Relaxed crystal structures

InTaS3 (Pnma), relaxed in r2SCAN+rVV10:
{"group": "Pnma", "cell": {"a": 9.07, "b": 3.486, "c": 13.995}, "sites": [["In", "4c", 0.4956, 0.25, 0.824], ["Ta", "4c", 0.1619, 0.25, 0.067], ["S", "4c", 0.2566, 0.25, 0.2169], ["S", "4c", 0.1806, 0.25, 0.5003], ["S", "4c", 0.0251, 0.25, 0.8975]]}

InZrSe3 (P-3m1), relaxed in r2SCAN+rVV10:
{"group": "P-3m1", "cell": {"a": 3.869, "c": 20.834}, "sites": [["In", "2c", 0, 0, 0.0667], ["Zr", "2c", 0, 0, 0.3532], ["Se", "2d", "1/3", "2/3", 0.1316], ["Se", "2d", "1/3", "2/3", 0.7204], ["Se", "2d", "1/3", "2/3", 0.4267]]}

InRhS3 (R3c), relaxed in r2SCAN+rVV10:
{"group": "R3c", "cell": {"a": 6.292, "c": 16.375}, "sites": [["In", "6a", 0, 0, 0.295], ["Rh", "6a", 0, 0, 0.0104], ["S", "18b", 0.0576, 0.3567, 0.0782]]}

K3InSn (Cmc21), relaxed in r2SCAN+rVV10:
{"group": "Cmc2_1", "cell": {"a": 10.551, "b": 18.371, "c": 8.612}, "sites": [["In", "4a", 0, 0.3328, 0.478], ["In", "4a", 0, 0.2355, 0.1832], ["Sn", "8b", 0.1436, 0.3798, 0.1882], ["K", "4a", 0, 0.1368, 0.566], ["K", "8b", 0.2936, 0.4326, 0.5576], ["K", "4a", 0, 0.5366, 0.3539], ["K", "8b", 0.3076, 0.2289, 0.3459]]}

InMoTe3 (Pm), relaxed in r2SCAN+rVV10:
{"group": "Pm", "cell": {"a": 7.099, "b": 14.847, "c": 7.091, "beta": 120.46}, "sites": [["In", "1a", 0.25, 0, 0], ["In", "1a", 0.7768, 0, 0.0313], ["In", "2c", 0.533, 0.174, 0.5333], ["Mo", "1b", 0.0298, 0.5, 0.0371], ["Mo", "1b", 0.5272, 0.5, 0.0385], ["Mo", "1b", 0.0298, 0.5, 0.5408], ["Mo", "1b", 0.5286, 0.5, 0.5375], ["Te", "2c", 0.0124, 0.1481, 0.0142], ["Te", "1a", 0.6812, 0, 0.3706], ["Te", "1a", 0.3449, 0, 0.6601], ["Te", "2c", 0.1945, 0.3794, 0.3723], ["Te", "2c", 0.696, 0.3788, 0.3723], ["Te", "2c", 0.1961, 0.3782, 0.8723], ["Te", "2c", 0.6943, 0.3797, 0.8721]]}

InZrI3 (P-31m), relaxed in r2SCAN+rVV10:
{"group": "P-31m", "cell": {"a": 11.158, "c": 10.955}, "sites": [["In", "1a", 0, 0, 0], ["In", "1b", 0, 0, 0.5], ["In", "4h", "1/3", "2/3", 0.2546], ["Zr", "6k", 0.1977, 0, 0.1433], ["I", "6k", 0.4138, 0, 0.3068], ["I", "6k", 0.7793, 0, 0.3049], ["I", "6i", 0.214, 0.786, 0]]}

InNbI3 (P-1), relaxed in r2SCAN+rVV10:
{"group": "P-1", "cell": {"a": 9.831, "b": 7.823, "c": 8.855, "alpha": 76.22, "beta": 87.19, "gamma": 88.73}, "sites": [["In", "2i", 0.4952, 0.778, 0.3255], ["In", "2i", 0.4819, 0.305, 0.3059], ["Nb", "2i", 0.1081, 0.0795, 0.0759], ["Nb", "2i", 0.1119, 0.6593, 0.0883], ["I", "2i", 0.0762, 0.1672, 0.7558], ["I", "2i", 1.0434, 0.6745, 0.7817], ["I", "2i", 0.3371, 0.8797, 0.9919], ["I", "2i", 0.3057, 0.3835, 0.0031], ["I", "2i", 0.2518, 0.022, 0.384], ["I", "2i", 0.2358, 0.537, 0.3954]]}

InSnI3 (Pnma), relaxed in r2SCAN+rVV10:
{"group": "Pnma", "cell": {"a": 8.878, "b": 11.695, "c": 7.565}, "sites": [["In", "4c", 0.1113, 0.25, 0.9418], ["Sn", "4b", 0, 0, 0.5], ["I", "4c", 0.4589, 0.25, 0.1455], ["I", "8d", 0.3201, 0.0625, 0.6528]]}

InNbCl3 (R-3), relaxed in r2SCAN+rVV10:
{"group": "R-3", "cell": {"a": 15.196, "c": 11.388}, "sites": [["In", "18f", 0.2094, 0.0213, 0.4815], ["Nb", "18f", 0.1044, 0.9878, 0.1033], ["Cl", "18f", 0.2393, 0.9756, 0.2384], ["Cl", "18f", 0.1384, 0.1248, 0.2464], ["Cl", "18f", 0.1065, 0.8462, 0.0014]]}

InTaCl3 (R-3), relaxed in r2SCAN:
{"group": "R-3", "cell": {"a": 15.478, "c": 11.545}, "sites": [["In", "18f", 0.215, 0.0336, 0.4858], ["Ta", "18f", 0.1008, 0.9875, 0.1013], ["Cl", "18f", 0.232, 0.9744, 0.2351], ["Cl", "18f", 0.136, 0.1216, 0.2429], ["Cl", "18f", 0.104, 0.8489, 0.0009]]}

InTaBr3 (R-3), relaxed in r2SCAN:
{"group": "R-3", "cell": {"a": 16.045, "c": 12.019}, "sites": [["In", "18f", 0.2069, 0.0272, 0.4831], ["Ta", "18f", 0.0973, 0.9863, 0.0981], ["Br", "18f", 0.2346, 0.9702, 0.2392], ["Br", "18f", 0.1391, 0.1228, 0.245], ["Br", "18f", 0.1027, 0.8442, 0.0007]]}

InTaCl3 (R3), relaxed in r2SCAN:
{"group": "R3", "cell": {"a": 9.276, "c": 32.896}, "sites": [["In", "3a", 0, 0, 0.22], ["In", "3a", 0, 0, 0.8375], ["In", "3a", 0, 0, 0.598], ["In", "9b", 1.1136, 0.8476, 0.4998], ["Ta", "9b", 0.1917, 0.0275, 0.0522], ["Ta", "9b", 0.8084, -0.0284, 0.9808], ["Cl", "9b", 0.4381, 0.0664, 0.0972], ["Cl", "9b", 0.5668, -0.0553, 0.9334], ["Cl", "9b", 0.7729, -0.0338, 0.1026], ["Cl", "9b", 0.2287, 0.0328, 0.9307], ["Cl", "9b", 0.2611, 0.839, 0.0163], ["Cl", "9b", 0.7375, 0.1603, 0.0162]]}

InTaCl3 (R-3), relaxed in r2SCAN+rVV10:
{"group": "R-3", "cell": {"a": 15.222, "c": 11.415}, "sites": [["In", "18f", 0.2112, 0.0264, 0.4835], ["Ta", "18f", 0.1027, 0.988, 0.1022], ["Cl", "18f", 0.2367, 0.9764, 0.2366], ["Cl", "18f", 0.138, 0.1244, 0.2452], ["Cl", "18f", 0.1061, 0.847, 0.0013]]}
